Relaxed structures from a DFT study of interstitial H in amorphous In-Ga-Zn oxide (In:Ga:Zn = 3:1:2)

They can include metastable forms and reference structures, such as a clean host or a free molecule. Learned potentials proposed many of the starting structures, and made any amorphous part.

A periodic cell (Ga12In36O96Zn24), relaxed in r2SCAN:
168
Lattice="12.8635 0 0 0 12.8635 0 0 0 12.8635" pbc="T T T"
In 10.068 7.811 0.049
Ga 12.109 9.984 0.108
O 6.074 8.874 0.198
O 10.245 9.838 0.207
In 3.715 12.235 0.204
O 6.495 1.454 0.342
In 12.809 4.579 0.319
Zn 3.294 5.773 0.272
O 12.197 8.015 0.296
Zn 4.174 8.734 0.329
O 10.91 3.336 0.503
O 1.33 3.107 0.61
O 1.37 6.287 0.725
O 4.312 4.032 0.805
O 2.976 10.293 0.801
O 3.5 1.268 0.97
In 6.929 10.586 1.099
Zn 8.364 1.382 1.21
O 7.972 3.468 1.305
O 8.52 11.934 1.335
In 9.64 4.826 1.369
O 8.791 6.84 1.361
O 4.322 7.073 1.364
O 0.131 0.591 1.589
O 5.316 11.865 1.586
Zn 11.653 2.032 1.693
In 6.53 6.977 1.695
O 0.048 10.494 1.726
Zn 1.839 1.79 1.924
O 11.666 5.438 1.937
In 5.457 1.009 2.127
In 12.791 7.258 2.178
Ga 1.792 10.129 2.208
O 10.007 0.996 2.477
O 7.517 9.113 2.513
Ga 4.308 4.088 2.635
O 10.82 8.13 2.694
Ga 9.281 12.158 2.933
O 1.775 8.44 2.971
O 5.84 5.057 3.058
Ga 9.005 7.855 3.081
In 3.399 7.076 3.234
O 7.265 1.448 3.315
O 2.892 5.052 3.251
In 12.644 12.167 3.274
O 4.791 2.501 3.405
O 12.144 2.866 3.434
In 7.417 3.598 3.361
O 9.552 3.939 3.431
O 1.792 11.497 3.479
O 7.745 6.628 3.575
O 2.028 1.996 3.781
O 10.747 11.404 3.787
Zn 11.075 9.446 4.035
In 11.548 4.895 4.06
O 0.253 6.496 4.107
O 5.11 7.728 4.14
In 10.35 2.045 4.303
Zn 7.326 9.905 4.278
O 8.047 11.723 4.282
O 9.184 9.026 4.644
Zn 1.689 5.2 4.726
Zn 3.614 1.805 4.794
Ga 0.588 2.247 4.841
O 12.422 0.632 4.943
In 6.371 6.13 4.995
Zn 7.46 0.583 5.063
Ga 2.608 11.462 5.119
O 4.006 12.675 5.079
O 12.584 9.647 5.177
O 10.392 6.084 5.295
In 1.123 8.146 5.268
O 7.171 4.106 5.41
O 0.379 4.074 5.473
O 2.724 6.756 5.485
O 2.825 9.654 5.603
O 9.337 0.823 5.665
Zn 9.718 11.73 5.651
O 10.605 3.284 5.969
In 4.53 8.473 6.017
O 6.476 9.365 5.976
In 9.198 4.756 6.523
In 8.648 8.439 6.517
O 1.381 1.837 6.622
O 4.287 2.418 6.561
O 7.934 6.447 6.606
Zn 11.37 6.806 6.746
O 1.754 11.82 6.73
O 5.262 6.556 6.785
O 6.594 0.824 6.896
In 4.51 0.179 7.047
In 6.271 3.073 6.976
Zn 11.938 9.81 6.987
In 0.058 0.163 7.136
O 0.315 7.322 7.091
O 8.637 10.779 7.147
O 11.218 11.634 7.089
In 12.231 3.711 7.3
Zn 3.361 6.172 7.28
Zn 9.85 1.764 7.406
O 10.503 8.488 7.496
O 8.387 3.082 7.746
O 4.549 11.043 7.788
O 10.974 5.263 7.94
O 3.433 8.306 7.945
In 2.434 10.227 7.928
In 6.63 10.205 7.905
O 11.739 1.731 7.951
In 2.615 2.724 8.096
In 6.787 6.42 8.408
Ga 9.854 11.487 8.384
O 3.206 4.732 8.497
O 7.692 8.493 8.483
O 0.386 9.744 8.516
Ga 7.427 0.426 8.58
O 9.23 0.318 8.691
O 6.168 4.306 8.663
O 3.683 0.907 8.805
O 0.758 3.688 8.832
Ga 0.211 7.902 8.838
O 6.593 11.788 9.202
O 0.324 12.674 9.343
O 8.742 6.115 9.482
In 9.642 8.365 9.52
Zn 7.693 3.355 9.564
O 1.605 7.135 9.774
Ga 4.793 11.267 9.836
O 6.853 1.501 9.936
In 12.704 2.022 9.902
Zn 1.596 5.091 9.943
O 11.573 7.51 9.907
O 10.32 10.531 9.88
O 2.893 10.975 9.911
Zn 4.596 4.739 10.01
O 5.425 6.552 10.013
In 3.902 7.94 9.971
Zn 2.157 0.065 10.104
O 10.908 3.328 10.053
In 10.95 5.418 10.11
O 5.407 9.519 10.054
Zn 12.397 10.962 10.086
Zn 4.905 1.448 10.225
O 2.03 2.032 10.492
O 4.887 3.097 11.162
O 12.84 5.38 11.253
O 8.539 8.186 11.346
Zn 6.911 9.299 11.285
O 4.84 12.521 11.263
O 8.119 3.742 11.367
O 2.977 5.025 11.36
In 8.011 6.004 11.427
O 0.322 9.609 11.416
Zn 2.104 10.276 11.616
Zn 6.965 0.24 11.666
In 10.013 2.485 11.653
O 2.925 8.39 11.742
O 12.096 1.518 11.796
In 0.846 7.384 11.773
O 7.505 11.151 11.878
O 10.054 5.818 12.105
O 11.749 11.704 12.136
O 1.77 12.323 12.082
O 8.997 0.776 12.151
In 2.988 2.973 12.193
In 9.577 11.586 12.164
Ga 0.109 0.145 12.6
In 6.34 3.582 12.719
O 6.551 5.718 12.815

A periodic cell (Ga12HIn36O96Zn24, charge -1), relaxed in r2SCAN:
169
Lattice="12.8635 0 0 0 12.8635 0 0 0 12.8635" pbc="T T T"
O 11.886 7.845 0.136
Ga 11.945 9.827 0.118
Zn 3.083 5.799 0.239
Zn 4.184 8.752 0.237
O 10.037 9.725 0.205
In 3.644 12.249 0.245
O 6.427 1.411 0.347
O 6.125 8.806 0.351
O 10.905 3.345 0.512
In 12.751 4.665 0.474
O 1.368 3.285 0.737
O 3.021 10.258 0.737
O 4.357 4.097 0.763
O 1.241 6.42 0.776
O 3.463 1.299 1.002
Zn 8.287 1.36 1.235
O 4.21 7.046 1.246
In 6.89 10.661 1.235
O 7.901 3.458 1.308
In 6.324 6.8 1.254
In 9.579 4.774 1.379
O 8.491 6.814 1.466
O 8.484 12.077 1.452
O 5.245 11.882 1.639
O 0.103 0.662 1.696
O 0.092 9.721 1.691
Zn 11.574 2.061 1.78
Zn 1.802 1.845 1.935
O 11.492 5.594 1.962
In 12.638 7.506 2.141
In 5.395 1.027 2.16
Ga 1.837 10.073 2.157
O 9.92 1.192 2.588
Ga 4.41 4.234 2.572
O 7.718 9.451 2.682
O 10.637 8.201 2.829
O 6.026 5.284 2.854
Ga 8.835 8.001 2.902
Ga 9.354 12.295 3.02
O 1.984 8.524 3.132
In 3.497 7.145 3.217
O 1.9 11.578 3.194
O 4.785 2.636 3.348
O 2.99 5.125 3.259
O 7.166 1.427 3.37
O 12.076 3.099 3.415
In 7.366 3.532 3.383
O 9.445 4.089 3.503
O 10.931 11.504 3.503
In 12.793 12.398 3.538
O 1.945 1.948 3.813
O 0.177 6.64 4.031
Zn 10.976 9.625 4.049
In 11.424 5.09 4.103
O 5.202 7.794 4.103
O 8.106 11.866 4.326
O 8.044 7.314 4.375
In 10.341 2.164 4.457
Zn 7.471 9.997 4.52
Zn 1.657 5.375 4.617
Zn 3.617 1.873 4.728
Ga 0.512 2.48 4.778
O 12.2 0.991 5.011
In 6.397 6.178 4.952
O 3.906 12.756 5.037
Ga 2.413 11.631 5.085
Zn 7.419 0.623 5.167
O 6.673 4.088 5.247
In 1.166 8.273 5.217
O 12.497 9.595 5.21
H 0.7 11.865 5.219
O 9.381 9.7 5.268
O 0.363 4.288 5.447
O 2.762 6.877 5.409
O 10.419 6.199 5.587
O 2.733 9.843 5.697
O 9.303 0.895 5.775
Zn 9.54 11.672 5.815
In 4.494 8.617 5.933
O 6.229 9.749 5.943
O 10.65 3.412 6.108
In 9.027 7.855 6.178
O 4.239 2.427 6.513
O 1.223 2.067 6.612
O 7.906 6.094 6.702
O 5.248 6.714 6.706
Zn 11.74 6.713 6.812
O 6.498 0.802 6.971
In 6.252 3.05 6.961
Zn 11.82 9.847 6.973
O 2.078 12.146 7.012
In 4.323 0.154 7.072
O 0.613 7.307 7.11
In 0.112 0.203 7.154
In 9.442 4.795 7.167
Zn 3.294 6.341 7.248
O 11.205 11.702 7.152
In 12.434 3.564 7.318
Zn 9.859 1.738 7.512
O 10.639 8.348 7.5
O 8.419 11.454 7.488
O 8.364 3.052 7.766
In 6.75 10.179 7.877
In 2.684 2.842 7.959
O 3.44 8.365 7.952
In 2.484 10.306 7.957
O 4.601 11.098 7.961
O 11.755 1.686 8.057
O 11.371 5.224 8.074
O 7.812 8.41 8.211
In 6.651 6.464 8.298
O 3.198 4.85 8.431
O 0.412 9.757 8.451
Ga 7.474 0.156 8.551
Ga 9.956 11.726 8.57
O 6.136 4.271 8.673
O 3.548 1.06 8.819
Ga 0.264 7.929 8.816
O 9.277 0.51 9.023
O 0.893 3.564 8.959
O 9.007 5.981 9.305
In 9.684 8.36 9.397
O 6.671 11.57 9.435
O 0.301 12.623 9.401
Zn 7.542 3.093 9.549
O 1.596 7.114 9.799
O 10.417 10.484 9.829
O 6.756 1.307 9.87
O 5.384 6.553 9.937
O 11.643 7.521 9.934
Ga 4.819 11.181 9.924
In 12.737 1.959 10.023
Zn 4.577 4.727 9.991
Zn 1.599 5.085 9.957
In 3.812 7.909 9.985
Zn 12.449 10.861 9.986
O 2.862 10.96 10.003
O 10.976 3.324 10.128
Zn 2.139 0.013 10.177
Zn 4.833 1.392 10.209
In 11.071 5.407 10.2
O 5.29 9.432 10.338
O 1.907 1.838 10.853
O 4.844 3.059 11.126
In 8.013 5.792 11.121
O 8.436 8.046 11.153
O 8.1 3.596 11.291
O 12.861 5.349 11.346
O 4.781 12.506 11.303
O 2.965 4.998 11.351
Zn 6.921 9.296 11.369
O 0.222 9.614 11.433
Zn 6.902 0.175 11.635
In 10.011 2.417 11.648
In 0.702 7.404 11.749
Zn 2.038 10.233 11.682
O 11.964 1.36 11.839
O 2.832 8.319 11.771
O 7.464 11.103 12.053
O 8.912 0.779 12.187
O 9.882 5.724 12.158
O 1.664 12.212 12.233
In 2.976 2.968 12.253
In 9.521 11.639 12.429
O 6.499 5.6 12.454
In 6.316 3.482 12.646
O 11.631 11.648 12.61
Ga 0.046 0.092 12.733
In 9.797 7.724 12.816

A periodic cell (Ga12HIn36O96Zn24, charge -1), relaxed in HSE06:
169
Lattice="12.8635 0 0 0 12.8635 0 0 0 12.8635" pbc="T T T"
O 11.867 7.837 0.116
Ga 11.943 9.818 0.12
Zn 3.071 5.795 0.247
Zn 4.176 8.753 0.248
O 10.039 9.721 0.191
In 3.641 12.253 0.24
O 6.438 1.433 0.343
O 6.125 8.809 0.363
O 10.914 3.345 0.513
In 12.753 4.669 0.456
O 1.375 3.309 0.729
O 4.369 4.093 0.76
O 1.224 6.43 0.76
O 3.025 10.27 0.752
O 3.462 1.296 0.989
In 6.322 6.787 1.226
In 6.877 10.665 1.245
Zn 8.287 1.379 1.255
O 7.902 3.485 1.306
O 4.218 7.041 1.251
In 9.587 4.774 1.373
O 8.48 6.829 1.456
O 8.474 12.077 1.483
O 5.252 11.909 1.624
O 0.108 0.674 1.703
O 0.116 9.659 1.674
Zn 11.574 2.069 1.796
Zn 1.806 1.864 1.932
O 11.494 5.583 1.951
In 5.397 1.051 2.132
In 12.608 7.493 2.119
Ga 1.842 10.062 2.17
O 9.922 1.196 2.604
Ga 4.423 4.238 2.567
O 7.695 9.457 2.689
O 6.032 5.289 2.847
O 10.619 8.204 2.82
Ga 8.816 8.011 2.894
Ga 9.36 12.304 3.037
In 3.514 7.144 3.223
O 2.038 8.541 3.166
O 1.866 11.558 3.218
O 4.77 2.629 3.328
O 3.011 5.136 3.257
O 7.16 1.457 3.358
O 12.069 3.113 3.428
In 7.38 3.553 3.378
O 9.45 4.089 3.494
O 10.94 11.508 3.494
In 12.788 12.414 3.547
O 1.942 1.985 3.811
O 0.181 6.642 3.998
Zn 10.979 9.625 4.044
In 11.435 5.095 4.088
O 5.196 7.784 4.13
O 8.112 11.872 4.335
O 8.045 7.303 4.37
In 10.35 2.174 4.462
Zn 7.464 10.006 4.533
Zn 1.654 5.379 4.604
Zn 3.617 1.868 4.723
Ga 0.511 2.487 4.784
O 12.204 1.002 5.002
In 6.4 6.185 4.955
Ga 2.396 11.62 5.105
O 3.879 12.755 5.064
Zn 7.428 0.636 5.158
O 6.671 4.1 5.239
In 1.172 8.264 5.212
O 12.496 9.564 5.209
H 0.675 11.875 5.233
O 9.373 9.684 5.258
O 2.756 6.869 5.418
O 0.362 4.29 5.452
O 10.429 6.174 5.574
O 2.732 9.838 5.718
O 9.31 0.9 5.758
Zn 9.54 11.666 5.816
In 4.488 8.617 5.941
O 6.211 9.752 5.957
O 10.647 3.39 6.125
In 9.045 7.834 6.152
O 4.242 2.436 6.51
O 1.214 2.067 6.617
O 7.924 6.1 6.714
O 5.26 6.721 6.705
Zn 11.726 6.696 6.83
O 6.493 0.816 6.97
In 6.246 3.065 6.952
Zn 11.826 9.833 6.972
O 2.054 12.133 7.022
In 4.322 0.161 7.078
O 0.597 7.308 7.101
O 11.207 11.694 7.146
In 0.11 0.201 7.169
In 9.441 4.781 7.153
In 12.434 3.552 7.321
Zn 3.314 6.339 7.252
Zn 9.859 1.736 7.503
O 10.621 8.332 7.483
O 8.412 11.447 7.477
O 8.357 3.057 7.756
In 2.679 2.84 7.944
In 6.76 10.175 7.874
O 3.447 8.376 7.965
In 2.491 10.31 7.963
O 4.595 11.118 7.97
O 11.762 1.683 8.067
O 11.355 5.196 8.071
O 7.8 8.407 8.224
In 6.652 6.471 8.294
O 3.195 4.832 8.422
O 0.426 9.744 8.444
Ga 7.465 0.153 8.544
Ga 9.947 11.714 8.554
O 6.144 4.276 8.659
O 3.551 1.079 8.808
Ga 0.276 7.921 8.809
O 9.267 0.495 8.998
O 0.894 3.553 8.955
O 9.019 5.98 9.323
In 9.681 8.343 9.382
O 6.672 11.56 9.421
O 0.298 12.621 9.403
Zn 7.534 3.087 9.543
O 1.592 7.115 9.807
O 10.429 10.454 9.775
O 6.757 1.295 9.874
O 5.359 6.559 9.902
O 11.638 7.507 9.9
Ga 4.82 11.181 9.924
In 12.745 1.956 10.028
Zn 4.571 4.73 9.981
Zn 1.6 5.081 9.958
In 3.821 7.931 9.99
Zn 12.447 10.841 9.959
O 2.862 10.955 10.004
Zn 2.13 0.006 10.184
Zn 4.832 1.392 10.212
O 10.995 3.325 10.157
In 11.073 5.402 10.19
O 5.29 9.442 10.358
O 1.907 1.833 10.866
O 4.846 3.063 11.126
In 8.042 5.777 11.127
O 8.447 8.043 11.148
O 8.108 3.59 11.285
O 12.849 5.36 11.342
O 4.772 12.504 11.301
O 2.957 4.985 11.358
Zn 6.931 9.304 11.384
O 0.214 9.615 11.437
Zn 6.918 0.181 11.641
In 10.028 2.414 11.66
In 0.692 7.407 11.743
Zn 2.034 10.231 11.687
O 11.969 1.34 11.829
O 2.834 8.322 11.766
O 7.478 11.114 12.08
O 8.938 0.785 12.218
In 2.978 2.972 12.247
O 9.883 5.724 12.172
O 1.661 12.207 12.245
O 6.511 5.601 12.43
In 9.522 11.651 12.504
In 6.322 3.49 12.634
Ga 0.044 0.087 12.745
O 11.625 11.647 12.679
In 9.786 7.728 12.807

A periodic cell (Ga12HIn36O96Zn24, charge +1), relaxed in r2SCAN:
169
Lattice="12.8635 0 0 0 12.8635 0 0 0 12.8635" pbc="T T T"
Zn 3.167 5.75 0.211
Ga 12.059 9.938 0.152
In 3.658 12.261 0.197
O 6.459 1.408 0.297
Zn 4.153 8.78 0.281
O 6.102 8.821 0.292
In 12.745 4.563 0.381
O 12.057 7.972 0.375
O 10.153 9.757 0.409
O 10.909 3.323 0.499
O 1.371 3.219 0.682
O 4.381 4.099 0.736
O 1.303 6.301 0.711
O 3.003 10.297 0.817
O 3.483 1.299 0.973
Zn 8.318 1.359 1.188
In 6.323 6.802 1.209
O 4.208 7.063 1.244
In 6.855 10.667 1.175
O 7.921 3.465 1.271
In 9.613 4.77 1.387
O 8.467 12.034 1.4
O 8.518 6.873 1.455
O 0.115 0.617 1.597
O 5.235 11.897 1.609
Zn 11.59 2.015 1.732
O 0.044 10.421 1.74
Zn 1.813 1.82 1.914
O 11.569 5.525 2.005
H 10.479 9.161 2.043
In 5.425 1.046 2.105
In 0.022 7.235 2.163
Ga 1.803 10.155 2.199
O 9.945 1.109 2.545
Ga 4.43 4.255 2.547
O 7.594 9.483 2.705
O 6.048 5.305 2.828
O 10.511 8.473 2.758
Ga 8.665 8.027 2.918
O 1.803 8.462 2.957
Ga 9.24 12.264 3.009
O 3.004 5.158 3.215
In 3.484 7.187 3.213
O 7.223 1.412 3.312
O 4.882 2.669 3.317
In 7.38 3.525 3.338
In 12.645 12.185 3.266
O 12.107 2.923 3.426
O 1.791 11.541 3.449
O 9.48 4.043 3.455
O 10.767 11.441 3.587
O 2.075 2.019 3.765
O 0.155 6.614 4.128
O 5.196 7.799 4.101
In 11.437 4.945 4.171
Zn 10.944 9.63 4.307
In 10.384 2.057 4.408
O 8.052 7.269 4.403
O 8.037 11.872 4.359
Zn 1.71 5.316 4.624
Zn 7.385 10.032 4.553
Zn 3.713 1.907 4.707
Ga 0.594 2.316 4.747
O 12.413 0.69 4.918
In 6.381 6.155 4.932
Zn 7.441 0.68 5.135
Ga 2.622 11.563 5.087
O 4.018 12.767 5.062
O 6.742 4.086 5.22
In 1.162 8.267 5.237
O 12.584 9.718 5.237
O 9.289 9.671 5.307
O 0.434 4.184 5.371
O 2.748 6.865 5.378
O 10.42 6.239 5.539
O 2.822 9.755 5.575
O 9.347 0.887 5.774
Zn 9.494 11.662 5.834
O 10.734 3.469 5.923
In 4.53 8.572 5.97
O 6.259 9.682 6.03
In 8.975 7.85 6.245
O 4.293 2.441 6.506
O 1.236 1.995 6.6
O 7.906 6.072 6.731
O 5.245 6.657 6.703
O 1.751 11.917 6.7
Zn 11.727 6.743 6.792
O 6.588 0.869 6.947
In 6.294 3.108 6.954
In 9.476 4.775 7.038
Zn 11.877 9.853 7.045
In 0.02 0.175 7.106
In 4.516 0.21 7.055
O 0.597 7.348 7.121
In 12.469 3.568 7.241
Zn 3.292 6.315 7.233
O 11.15 11.666 7.161
Zn 9.842 1.709 7.542
O 10.651 8.363 7.503
O 8.39 11.443 7.521
O 8.425 3.075 7.742
In 2.689 2.807 7.941
O 3.406 8.363 7.918
In 2.44 10.309 7.906
O 4.505 11.131 7.881
O 11.73 1.719 7.975
O 11.367 5.208 8.001
In 6.739 10.133 7.967
In 6.646 6.445 8.318
O 7.83 8.376 8.252
O 3.212 4.817 8.404
Ga 7.503 0.18 8.54
O 0.404 9.773 8.524
Ga 9.93 11.682 8.593
O 6.178 4.281 8.684
O 3.564 1.002 8.754
Ga 0.284 7.94 8.848
O 0.889 3.58 8.9
O 9.3 0.49 9.048
O 0.297 12.64 9.348
O 9.085 6.038 9.365
In 9.706 8.327 9.416
O 6.581 11.657 9.37
Zn 7.596 3.125 9.539
O 6.782 1.348 9.845
O 1.629 7.115 9.805
Zn 1.625 5.078 9.92
O 5.355 6.556 9.928
O 10.372 10.462 9.88
O 2.85 10.95 9.946
Ga 4.773 11.203 9.857
In 12.75 1.971 9.954
Zn 4.581 4.722 9.981
O 11.675 7.521 9.975
In 3.818 7.935 9.951
Zn 2.139 0.018 10.125
O 10.99 3.319 10.091
In 11.1 5.393 10.131
O 5.374 9.443 10.128
Zn 12.403 10.913 10.076
Zn 4.845 1.389 10.168
O 1.951 1.862 10.748
O 4.861 3.046 11.101
In 8.104 5.814 11.171
O 8.508 8.088 11.226
O 8.16 3.62 11.282
O 2.976 4.976 11.321
O 0.002 5.361 11.312
Zn 6.909 9.272 11.323
O 4.778 12.498 11.266
O 0.259 9.568 11.468
Zn 6.926 0.179 11.588
In 10.035 2.397 11.611
Zn 2.058 10.249 11.639
O 12.023 1.423 11.805
In 0.735 7.394 11.757
O 2.873 8.388 11.751
O 7.491 11.081 11.982
O 8.948 0.758 12.169
In 2.992 2.946 12.214
O 9.979 5.763 12.223
O 1.69 12.214 12.152
O 11.653 11.643 12.26
O 6.527 5.606 12.422
In 9.527 11.595 12.362
Ga 0.06 0.091 12.634
In 6.345 3.482 12.604
In 9.918 7.755 12.824

A periodic cell (Ga12HIn36O96Zn24, charge +1), relaxed in HSE06:
169
Lattice="12.8635 0 0 0 12.8635 0 0 0 12.8635" pbc="T T T"
Zn 3.164 5.744 0.209
Ga 12.051 9.938 0.168
In 3.652 12.267 0.19
O 6.468 1.437 0.294
Zn 4.145 8.783 0.289
O 6.099 8.836 0.301
In 12.748 4.562 0.359
O 12.048 7.976 0.39
O 10.148 9.759 0.432
O 10.922 3.322 0.495
O 1.382 3.242 0.67
O 4.397 4.102 0.733
O 1.297 6.31 0.674
O 3.011 10.313 0.833
O 3.48 1.302 0.95
Zn 8.316 1.388 1.215
In 6.316 6.796 1.186
O 4.215 7.062 1.247
In 6.836 10.678 1.191
O 7.924 3.496 1.27
In 9.633 4.77 1.388
O 8.454 12.034 1.435
O 8.479 6.903 1.47
O 0.113 0.621 1.591
O 5.239 11.934 1.591
Zn 11.589 2.02 1.74
O 0.053 10.431 1.74
Zn 1.817 1.838 1.902
O 11.595 5.509 1.993
H 10.428 9.167 2.034
In 5.425 1.077 2.077
In 0.047 7.209 2.143
Ga 1.803 10.152 2.204
Ga 4.444 4.26 2.542
O 9.948 1.112 2.567
O 7.54 9.5 2.73
O 6.052 5.31 2.829
O 10.45 8.489 2.755
Ga 8.616 8.049 2.932
O 1.812 8.45 2.943
Ga 9.249 12.269 3.027
O 3.019 5.167 3.204
In 3.487 7.187 3.214
O 7.216 1.451 3.303
O 4.858 2.661 3.3
In 7.409 3.554 3.336
In 12.652 12.194 3.252
O 12.112 2.926 3.429
O 9.493 4.064 3.439
O 1.774 11.521 3.469
O 10.782 11.453 3.59
O 2.068 2.013 3.759
O 0.164 6.599 4.101
O 5.174 7.793 4.122
In 11.447 4.936 4.155
Zn 10.933 9.63 4.291
In 10.431 2.024 4.423
O 8.03 7.283 4.425
O 8.045 11.885 4.369
Zn 1.711 5.309 4.608
Zn 7.373 10.053 4.584
Zn 3.71 1.888 4.699
Ga 0.601 2.315 4.748
O 12.411 0.696 4.906
In 6.372 6.163 4.931
Zn 7.459 0.701 5.126
Ga 2.605 11.547 5.105
O 3.988 12.759 5.098
O 6.751 4.101 5.215
In 1.159 8.241 5.239
O 12.561 9.65 5.242
O 9.28 9.663 5.312
O 0.443 4.172 5.375
O 2.741 6.854 5.378
O 10.424 6.216 5.519
O 2.813 9.739 5.579
O 9.357 0.888 5.772
Zn 9.495 11.657 5.842
O 10.749 3.452 5.904
In 4.522 8.577 5.977
O 6.231 9.7 6.058
In 8.982 7.841 6.245
O 4.302 2.448 6.496
O 1.236 1.982 6.598
O 5.257 6.667 6.698
O 1.701 11.879 6.696
O 7.929 6.073 6.756
Zn 11.706 6.726 6.806
O 6.588 0.883 6.947
In 6.292 3.121 6.942
In 9.477 4.75 6.973
Zn 11.875 9.836 7.048
In 0.015 0.173 7.113
In 4.529 0.221 7.063
O 0.586 7.322 7.114
In 12.473 3.557 7.236
Zn 3.307 6.315 7.234
O 11.156 11.659 7.157
Zn 9.843 1.704 7.548
O 10.638 8.34 7.5
O 8.387 11.435 7.522
O 8.429 3.08 7.725
In 2.689 2.804 7.919
O 3.408 8.373 7.926
In 2.44 10.315 7.912
O 4.475 11.159 7.889
O 11.737 1.719 7.974
O 11.341 5.17 7.981
In 6.757 10.121 7.978
In 6.642 6.446 8.311
O 7.83 8.366 8.261
O 3.211 4.798 8.387
Ga 7.501 0.176 8.535
O 0.42 9.749 8.513
Ga 9.929 11.668 8.582
O 3.574 1.03 8.743
O 6.189 4.283 8.665
Ga 0.307 7.921 8.834
O 0.892 3.567 8.889
O 9.296 0.471 9.034
O 6.571 11.654 9.346
O 0.294 12.637 9.345
O 9.121 6.06 9.419
In 9.716 8.305 9.42
Zn 7.596 3.126 9.53
O 6.794 1.339 9.849
O 1.635 7.11 9.815
O 10.402 10.426 9.823
Zn 1.631 5.07 9.918
O 5.33 6.56 9.888
O 11.695 7.503 9.948
O 2.845 10.946 9.947
Ga 4.767 11.204 9.851
In 12.76 1.968 9.954
Zn 4.576 4.722 9.969
In 3.828 7.957 9.952
Zn 12.406 10.883 10.049
Zn 2.132 0.013 10.132
O 11.007 3.317 10.113
In 11.108 5.383 10.101
O 5.386 9.452 10.129
Zn 4.853 1.39 10.171
O 1.948 1.854 10.76
O 4.871 3.05 11.102
In 8.143 5.811 11.2
O 8.53 8.101 11.241
O 8.172 3.624 11.275
O 2.973 4.955 11.32
O 12.846 5.367 11.305
Zn 6.922 9.288 11.342
O 4.766 12.494 11.26
O 0.246 9.566 11.482
Zn 6.943 0.196 11.599
In 10.051 2.398 11.621
Zn 2.05 10.244 11.641
In 0.705 7.397 11.739
O 2.882 8.399 11.741
O 12.025 1.408 11.789
O 7.506 11.103 12.009
O 8.971 0.776 12.21
In 2.999 2.944 12.204
O 1.683 12.205 12.162
O 9.974 5.776 12.283
O 11.629 11.643 12.297
O 6.537 5.616 12.4
In 9.522 11.618 12.444
Ga 0.052 0.082 12.631
In 6.355 3.498 12.593
In 9.9 7.767 12.859
